Relaxed crystal structures

Ga4As2Se3 (Imm2), relaxed in r2SCAN+rVV10:
{"group": "Imm2", "cell": {"a": 19.552, "b": 3.917, "c": 5.61}, "sites": [["Ga", "4c", 0.4049, 0, 0], ["Ga", "4c", 0.1995, 0, -0.0058], ["As", "4c", 0.3023, 0, 0.7496], ["Se", "4c", 0.0932, 0, 0.77], ["Se", "2b", 0, 0.5, 0.2468]]}

As2Se (Cmcm), relaxed in r2SCAN+D4:
{"group": "Cmcm", "cell": {"a": 3.694, "b": 9.019, "c": 9.711}, "sites": [["As", "8f", 0, 0.19, 0.0671], ["Se", "4c", 0, 0.3688, 0.25]]}
